Relaxed structures from a DFT study of interstitial H at the prismatic ⟨a⟩ edge dislocation in Co (P63/mmc)

They can include metastable forms and reference structures, such as a clean host or a free molecule. Learned potentials proposed many of the starting structures, and made any amorphous part.

The defect in the perfect supercell (Co256H, net moment 423 μB), relaxed in RPBE with the first 38 atoms held:
257
Lattice="20.1267 0 0 10.0633 17.4302 0 0 0 8.156" pbc="T T T"
Co 8.805 3.631 0
Co 7.548 5.81 0
Co 10.063 5.81 0
Co 6.29 7.989 0
Co 8.805 7.989 0
Co 11.321 7.989 0
Co 15.095 10.168 0
Co 22.643 10.168 0
Co 18.869 12.346 0
Co 18.869 16.704 0
Co 8.805 0.726 2.039
Co 8.805 5.084 2.039
Co 7.548 7.263 2.039
Co 10.063 7.263 2.039
Co 13.837 9.441 2.039
Co 23.9 9.441 2.039
Co 17.611 11.62 2.039
Co 20.127 11.62 2.039
Co 18.869 13.799 2.039
Co 8.805 3.631 4.078
Co 7.548 5.81 4.078
Co 10.063 5.81 4.078
Co 6.29 7.989 4.078
Co 8.805 7.989 4.078
Co 11.321 7.989 4.078
Co 15.095 10.168 4.078
Co 22.643 10.168 4.078
Co 18.869 12.346 4.078
Co 18.869 16.704 4.078
Co 8.805 0.726 6.117
Co 8.805 5.084 6.117
Co 7.548 7.263 6.117
Co 10.063 7.263 6.117
Co 13.837 9.441 6.117
Co 23.9 9.441 6.117
Co 17.611 11.62 6.117
Co 20.127 11.62 6.117
Co 18.869 13.799 6.117
Co 5.036 1.454 0
Co 7.55 1.453 0
Co 10.064 1.454 0
Co 12.579 1.455 0
Co 15.092 1.456 -0.001
Co 17.605 1.459 0.011
Co 20.137 1.459 0.01
Co 3.777 3.633 0.001
Co 6.292 3.633 0
Co 11.321 3.633 0
Co 13.837 3.634 0.001
Co 5.034 5.811 0
Co 12.579 5.812 0
Co 15.095 5.814 0
Co 17.612 5.813 0
Co 20.129 5.813 0
Co 22.646 5.813 0
Co 13.837 7.99 0
Co 16.354 7.991 0
Co 18.87 7.991 0
Co 21.387 7.991 0
Co 23.903 7.991 0
Co 7.549 10.167 0
Co 10.065 10.167 0
Co 12.581 10.167 0
Co 17.612 10.169 0
Co 20.128 10.169 0
Co 25.16 10.168 0
Co 8.808 12.345 0.001
Co 11.324 12.345 0
Co 13.84 12.346 0
Co 16.355 12.347 0
Co 21.387 12.348 0
Co 23.902 12.347 0
Co 26.418 12.345 0
Co 10.067 14.521 0
Co 12.583 14.525 0
Co 15.098 14.525 0
Co 17.613 14.525 0
Co 20.129 14.526 0
Co 22.644 14.526 0
Co 25.159 14.525 0
Co 27.675 14.521 -0.001
Co 13.841 16.704 0
Co 16.355 16.704 0
Co 21.385 16.705 0
Co 23.901 16.705 0
Co 28.934 16.695 0.011
Co 1.267 0.721 2.036
Co 3.777 0.724 2.038
Co 6.29 0.724 2.039
Co 11.317 0.725 2.039
Co 13.829 0.725 2.038
Co 16.339 0.721 2.037
Co 18.866 0.725 2.041
Co 2.514 2.904 2.041
Co 5.031 2.904 2.039
Co 7.546 2.904 2.039
Co 10.06 2.905 2.039
Co 12.575 2.905 2.039
Co 15.092 2.905 2.041
Co 17.606 2.916 2.036
Co 20.127 2.916 2.037
Co 3.773 5.084 2.039
Co 6.288 5.083 2.039
Co 11.319 5.083 2.039
Co 13.834 5.084 2.039
Co 16.349 5.088 2.038
Co 18.866 5.089 2.038
Co 21.384 5.088 2.038
Co 5.03 7.262 2.039
Co 12.577 7.262 2.039
Co 15.092 7.264 2.039
Co 17.609 7.265 2.039
Co 20.125 7.265 2.039
Co 22.641 7.264 2.039
Co 6.288 9.439 2.039
Co 8.804 9.44 2.039
Co 11.32 9.44 2.039
Co 16.352 9.442 2.039
Co 18.867 9.443 2.039
Co 21.383 9.441 2.039
Co 7.545 11.617 2.039
Co 10.062 11.617 2.039
Co 12.579 11.617 2.039
Co 15.095 11.619 2.039
Co 22.64 11.618 2.039
Co 25.155 11.617 2.039
Co 8.803 13.796 2.04
Co 11.323 13.793 2.038
Co 13.838 13.796 2.039
Co 16.353 13.797 2.039
Co 21.382 13.798 2.039
Co 23.896 13.796 2.039
Co 26.411 13.793 2.038
Co 10.071 15.968 2.036
Co 12.582 15.973 2.037
Co 15.096 15.975 2.039
Co 17.61 15.976 2.039
Co 20.124 15.977 2.039
Co 22.638 15.975 2.039
Co 25.151 15.973 2.037
Co 27.663 15.969 2.036
Co 17.533 1.5 4.05
Co 20.209 1.5 4.049
Co 28.934 16.612 4.05
Co 2.538 1.455 4.079
Co 5.043 1.454 4.078
Co 7.551 1.453 4.078
Co 10.063 1.454 4.078
Co 12.572 1.455 4.078
Co 15.077 1.455 4.079
Co 3.78 3.635 4.078
Co 6.293 3.633 4.078
Co 11.32 3.634 4.078
Co 13.833 3.636 4.078
Co 16.344 3.649 4.079
Co 18.87 3.645 4.077
Co 21.398 3.649 4.079
Co 5.035 5.812 4.078
Co 12.578 5.813 4.078
Co 15.091 5.819 4.078
Co 17.611 5.816 4.078
Co 20.13 5.816 4.078
Co 22.649 5.819 4.078
Co 13.837 7.991 4.078
Co 16.354 7.993 4.078
Co 18.871 7.993 4.078
Co 21.387 7.992 4.078
Co 23.903 7.992 4.078
Co 7.549 10.165 4.078
Co 10.065 10.165 4.078
Co 12.581 10.166 4.078
Co 17.612 10.169 4.078
Co 20.128 10.17 4.078
Co 25.16 10.167 4.078
Co 8.807 12.341 4.078
Co 11.327 12.339 4.078
Co 13.841 12.345 4.078
Co 16.355 12.347 4.078
Co 21.386 12.348 4.078
Co 23.901 12.345 4.078
Co 26.415 12.339 4.078
Co 10.074 14.508 4.08
Co 12.585 14.522 4.078
Co 15.1 14.525 4.078
Co 17.614 14.525 4.078
Co 20.128 14.526 4.078
Co 22.643 14.525 4.078
Co 25.157 14.522 4.078
Co 27.667 14.508 4.079
Co 11.334 16.699 4.079
Co 13.844 16.704 4.077
Co 16.357 16.704 4.078
Co 21.384 16.705 4.078
Co 23.897 16.704 4.078
Co 26.407 16.699 4.078
H 18.87 0.727 4.569
Co 1.267 0.724 6.123
Co 3.778 0.723 6.117
Co 6.291 0.724 6.117
Co 11.317 0.725 6.117
Co 13.829 0.724 6.117
Co 16.34 0.725 6.123
Co 2.516 2.905 6.117
Co 5.031 2.904 6.117
Co 7.545 2.904 6.117
Co 10.06 2.905 6.117
Co 12.575 2.905 6.117
Co 15.09 2.906 6.117
Co 17.603 2.913 6.123
Co 20.13 2.914 6.123
Co 3.773 5.084 6.117
Co 6.289 5.083 6.117
Co 11.319 5.084 6.117
Co 13.834 5.084 6.117
Co 16.349 5.089 6.117
Co 18.866 5.088 6.117
Co 21.384 5.089 6.117
Co 5.03 7.262 6.117
Co 12.577 7.262 6.117
Co 15.093 7.264 6.117
Co 17.609 7.265 6.117
Co 20.125 7.265 6.117
Co 22.641 7.264 6.117
Co 6.288 9.439 6.117
Co 8.804 9.44 6.117
Co 11.32 9.44 6.117
Co 16.352 9.442 6.117
Co 18.867 9.443 6.117
Co 21.383 9.441 6.117
Co 7.545 11.617 6.117
Co 10.062 11.617 6.117
Co 12.58 11.617 6.117
Co 15.095 11.619 6.117
Co 22.64 11.618 6.117
Co 25.155 11.617 6.117
Co 8.804 13.794 6.117
Co 11.324 13.793 6.117
Co 13.838 13.796 6.117
Co 16.353 13.797 6.117
Co 21.382 13.798 6.117
Co 23.896 13.796 6.117
Co 26.41 13.793 6.117
Co 10.067 15.967 6.122
Co 12.581 15.974 6.116
Co 15.096 15.975 6.117
Co 17.61 15.976 6.117
Co 20.124 15.977 6.117
Co 22.638 15.975 6.117
Co 25.152 15.974 6.117
Co 27.666 15.967 6.123
Co 18.866 0.725 6.204
Co 2.523 1.455 8.155
Co 16.351 3.636 8.155
Co 18.87 3.635 8.154
Co 21.39 3.636 8.155
Co 11.326 16.704 8.153
Co 26.416 16.704 8.153
